Relaxed surfaces of NaNi2Ge2 (I-42m)

Miller indices refer to the conventional cell with roughly a = 7.2 Å, c = 7.0 Å. A slab's termination, or an adsorbate's site, needn't be the most stable one. Unless it was free, the lattice is the bulk crystal's, which may come from another functional.

A (103) slab (20 Ge, 10 Na and 20 Ni atoms), relaxed in r2SCAN with the first 19 atoms held:
50
Lattice="7.2165 0 0 -3.6082 11.351 0 0 0 25.2802" pbc="T T F"
Ni 4.517 1.811 10.642
Ni 0.909 7.484 10.694
Na 0 10.323 10.668
Ge 4.919 4.098 10.77
Ni 2.699 3.544 11.189
Ge -1.311 7.697 11.355
Na 0 2.413 11.754
Ge 2.297 8.48 12.152
Ni 2.699 1.282 12.318
Ge 4.919 0.728 12.738
Na 3.608 5.854 12.84
Ni -2.699 8.692 12.814
Ni 4.517 3.015 12.865
Ge -2.297 10.98 12.942
Ni 2.699 10.426 13.361
Ge 2.297 3.228 13.527
Na 0 9.295 13.925
Ge 5.906 4.011 14.324
Ni 2.699 8.163 14.49
Na 0.009 11.345 7.448
Ge -1.271 6.039 7.903
Na 0.181 3.288 8.297
Ge -2.338 9.626 8.415
Ni 2.698 10.141 8.372
Ge 1.228 8.538 8.481
Ni 0.866 6.283 8.554
Ni 0.892 0.435 8.821
Ni -0.94 8.006 9.041
Ge 5.945 0.798 9.27
Na 3.588 7.034 9.478
Ge 2.327 1.623 9.944
Ni -0.888 5.724 10.212
Ge 1.355 5.201 10.546
Ge -2.274 7.592 14.857
Ni 4.535 0.462 15.049
Na -0.005 1.414 15.01
Ni 0.935 4.223 15.03
Ge 1.29 6.554 15.09
Ni -2.696 9.845 15.061
Ni -0.885 5.966 15.495
Ni 2.675 2.257 15.599
Ge 2.313 10.117 15.718
Ge -1.211 11.338 15.689
Na 3.619 5.125 16.315
Ge 4.777 2.262 16.452
Ni -0.862 3.775 16.718
Ni 0.917 5.486 17.149
Na -0.199 8.637 17.105
Ge 1.352 3.224 17.179
Ge -1.203 5.778 17.824

A (103) slab (40 Ge, 20 Na and 40 Ni atoms), relaxed in r2SCAN with the first 30 atoms held:
100
Lattice="11.9106 0 0 4.3724 13.7547 0 0 0 25.6791" pbc="T T F"
Ni 4.746 3.231 11.189
Ni 6.932 10.109 11.189
Ge 9.919 5.795 11.355
Ge 12.105 12.672 11.355
Na 4.486 6.146 11.754
Na 6.672 13.024 11.754
Ge 9.571 2.119 12.152
Ge 11.758 8.996 12.152
Ni 2.59 3.917 12.318
Ni 4.776 10.794 12.318
Ge 1.39 1.969 12.738
Ge 3.576 8.846 12.738
Na 6.672 1.665 12.84
Ni 11.288 6.816 12.814
Na 8.858 8.543 12.84
Ni 13.474 13.694 12.814
Ni 3.691 1.659 12.865
Ge 13.346 5.74 12.942
Ni 5.877 8.536 12.865
Ge 15.532 12.618 12.942
Ni 11.305 1.146 13.361
Ni 13.491 8.024 13.361
Ge 4.566 3.71 13.527
Ge 6.753 10.587 13.527
Na 11.044 4.062 13.925
Na 13.23 10.939 13.925
Ge 4.219 0.034 14.324
Ge 6.405 6.912 14.324
Ni 9.148 1.832 14.49
Ni 11.334 8.709 14.49
Na 12.693 3.754 7.627
Ge 8.208 6.153 7.826
Ge 10.485 13.183 7.916
Ni 11.093 1.251 8.244
Na 7.438 12.492 8.173
Ge 14.254 13.129 8.368
Ge 9.817 3.001 8.48
Ge 12.108 9.979 8.501
Ni 10.091 11.054 8.535
Ni 7.816 4.088 8.57
Na 5.183 6.152 8.632
Ni 4.541 12.798 8.802
Ni 10.003 5.259 8.981
Ni 12.299 12.251 9.003
Ge 1.23 0.989 9.131
Na 9.537 8.333 9.226
Ge 11.865 6.351 9.376
Na 7.696 1.327 9.567
Ge 2.996 4.151 9.935
Ge 5.258 11.071 9.942
Ge 2.876 7.954 10.089
Ni 12.569 8.395 10.08
Ni 7.904 5.999 10.176
Ni 10.117 12.87 10.213
Na 14.35 10.922 10.512
Ge 8.899 10.951 10.549
Na 11.883 3.396 10.637
Ge 6.716 4.049 10.608
Ni 13.718 5.979 10.645
Ni 4.776 8.905 10.643
Ni 2.53 1.987 10.657
Ni 9.011 3.746 10.698
Ni 11.243 10.612 10.656
Ge 4.588 0.95 10.752
Ge 6.804 7.829 10.797
Ge 10.122 6.798 14.897
Ge 12.336 13.612 14.91
Ni 1.246 2.37 15.047
Ni 5.933 4.725 15.027
Ni 12.406 6.472 15.013
Ni 8.146 11.599 14.98
Na 5.62 13.002 15.016
Ni 14.616 13.308 15.048
Ge 8.04 3.66 15.112
Ge 10.197 10.513 15.084
Na 3.576 6.784 15.203
Ge 1.531 4.598 15.52
Ni 8.15 5.927 15.458
Ni 10.353 12.792 15.502
Ni 3.592 3.674 15.611
Ge 13.252 8.516 15.733
Ge 11.111 1.594 15.755
Na 7.774 8.885 16.109
Ge 2.941 1.627 16.372
Na 6.017 1.869 16.43
Ge 15.131 11.677 16.48
Ni 6.026 6.655 16.691
Ni 8.212 13.411 16.695
Ni 14.863 9.484 16.856
Na 10.498 4.495 17.043
Ni 9.306 11.186 17.108
Ni 7.175 4.422 17.15
Ge 4.897 4.676 17.198
Ge 7.053 11.471 17.202
Ge 4.915 8.478 17.371
Ni 5.023 10.712 17.407
Na 12.334 10.937 17.475
Ge 8.056 6.416 17.752
Ge 10.19 13.093 17.857
Na 5.082 13.702 18.034

A (101) slab (24 Ge, 12 Na and 24 Ni atoms), relaxed in r2SCAN with the first 24 atoms held:
60
Lattice="7.2165 0 0 0 9.9376 0 0 0 29.7041" pbc="T T F"
Ni 0.909 0.599 12.371
Ni 4.517 5.568 12.371
Ge 5.906 0.501 13.059
Ge 2.297 5.47 13.059
Na 0 3.163 13.589
Na 3.608 8.132 13.589
Ge 2.297 0.857 14.119
Ge 5.906 5.826 14.119
Ni 4.517 0.759 14.806
Ni 0.909 5.728 14.806
Ge 4.919 2.761 15.921
Ge 1.311 7.729 15.921
Na 0 0.815 16.07
Ni 2.699 2.079 16.056
Ni 6.308 4.519 16.083
Na 3.608 5.784 16.07
Ni 6.308 7.048 16.056
Ni 2.699 9.488 16.083
Ge 1.311 3.838 16.218
Ge 4.919 8.807 16.218
Ni 4.517 0.871 17.333
Ni 0.909 5.839 17.333
Ge 2.297 0.773 18.02
Ge 5.906 5.742 18.02
Na 6.949 7.517 8.344
Na 2.598 3.277 8.357
Ge 2.984 6.597 8.68
Ge 2.351 9.011 8.827
Ge 5.82 0.523 9.102
Ge 5.573 3.243 9.135
Ni 4.489 8.554 9.396
Ni 0.87 0.458 9.833
Ni 4.563 5.302 9.833
Na 0.141 5.305 10.92
Ge 1.364 2.466 10.977
Ni 2.805 6.853 11.037
Ni 6.337 1.847 11.051
Ge 5.193 7.278 11.12
Ni 6.289 9.233 11.112
Na 3.597 0.649 11.221
Ni 2.738 4.234 11.18
Ge 1.246 8.46 11.376
Ge 4.851 3.468 11.579
Na 3.464 3.403 18.563
Na 0.109 8.392 18.609
Ge 5.851 1.141 19.097
Ge 2.246 6.097 19.091
Ni 0.962 1.118 19.801
Ni 4.563 6.102 19.8
Ge 4.86 8.219 20.641
Ni 2.744 7.448 20.829
Ni 6.363 2.446 20.882
Ni 2.781 4.837 20.922
Ni 6.377 9.803 20.939
Ge 4.984 4.175 20.951
Ge 1.307 3.164 21.1
Ge 1.347 9.134 21.301
Na 0.038 6.174 21.422
Na 3.739 1.183 21.585
Ni 0.75 1.212 22.177

A (001) slab (16 Ge, 8 Na and 16 Ni atoms), relaxed in r2SCAN:
40
Lattice="7.2165 0 0 0 7.2165 0 0 0 28.4844" pbc="T T F"
Na 3.608 0 7.462
Ni 6.315 0.833 8.605
Ni 0.901 6.383 8.605
Ge 1.267 1.339 8.971
Ge 5.95 5.877 8.971
Ge 4.887 2.319 9.345
Ge 2.33 4.898 9.345
Ni 2.698 2.704 9.956
Ni 4.518 4.512 9.956
Na 0 3.608 10.675
Na 3.608 0 10.808
Ni 4.507 2.699 11.711
Ni 2.709 4.518 11.711
Ge 2.268 2.29 12.251
Ge 4.949 4.926 12.251
Ge 5.909 1.306 12.778
Ge 1.308 5.91 12.778
Ni 0.908 0.906 13.371
Ni 6.309 6.31 13.371
Na 0 3.608 14.224
Na 3.608 0 14.261
Ni 6.31 0.908 15.114
Ni 0.906 6.309 15.114
Ge 1.306 1.308 15.706
Ge 5.91 5.909 15.706
Ge 4.926 2.268 16.234
Ge 2.29 4.949 16.234
Ni 2.699 2.709 16.773
Ni 4.518 4.507 16.773
Na 0 3.608 17.677
Na 3.608 0 17.809
Ni 4.512 2.698 18.529
Ni 2.704 4.518 18.529
Ge 2.319 2.33 19.14
Ge 4.898 4.887 19.14
Ge 5.877 1.267 19.514
Ge 1.339 5.95 19.514
Ni 0.833 0.901 19.88
Ni 6.383 6.315 19.88
Na 0 3.608 21.022

A (213) slab (24 Ge, 12 Na and 24 Ni atoms), relaxed in r2SCAN with the first 25 atoms held:
60
Lattice="6.1407 0 0 -1.9004 15.5694 0 0 0 25.977" pbc="T T F"
Ge 1.905 13.468 10.957
Ge 4.965 3.058 11.124
Ge 0.657 6.361 11.132
Ni 2.04 8.228 11.229
Ni 0.049 12.102 11.274
Na 3.581 10.732 11.72
Ni 0.049 14.63 11.742
Ge 0.657 10.006 11.808
Ni -0.096 7.967 12.636
Na 5.481 0.18 12.651
Ge 3.805 7.933 12.818
Ge 2.557 0.826 12.992
Ge -1.176 13.092 12.985
Ni 3.94 2.693 13.09
Ni 1.95 6.567 13.134
Na 5.481 5.197 13.581
Ni 1.95 9.095 13.603
Ge 2.557 4.471 13.668
Ni 1.804 2.432 14.496
Na -0.659 10.214 14.511
Ge 5.706 2.398 14.678
Ge 0.724 7.557 14.846
Ge 2.557 10.86 14.853
Ni 3.85 1.032 14.995
Ni 3.94 12.728 14.951
Ge 5.023 1.928 7.481
Ni 0.169 3.78 7.525
Ge 4.992 5.565 8.024
Na 1.962 6.458 8.037
Ge 1.939 3.417 8.947
Ni 4.169 3.535 8.906
Na 1.955 11.163 8.863
Ge -1.136 11.868 9.24
Ni 0.097 2.129 9.441
Ni -0.557 7.257 9.447
Ni 0.112 13.769 9.466
Na 3.508 0.755 9.797
Ni 0.09 4.622 9.827
Ge 3.741 8.476 9.813
Ni -0.535 9.733 9.896
Ge -1.262 15.561 9.928
Ni 4.124 13.506 10.744
Na 3.484 5.535 10.88
Na -0.647 15.228 15.337
Ni 3.859 3.552 15.441
Ge 2.567 14.538 15.563
Ni 1.82 12.488 16.347
Ge -0.411 12.504 16.543
Na 0.985 4.423 16.592
Ge 4.185 5.414 16.561
Ge 2.685 1.994 16.681
Ni -0.538 7.227 16.709
Ni 3.89 11.1 16.824
Ni 3.89 13.642 17.229
Ge 4.229 8.982 17.29
Na 1.027 9.918 17.646
Ge 1.279 7.013 17.889
Ni 3.422 7.012 17.887
Na 0.975 14.808 18.264
Ge 2.771 12.204 18.513
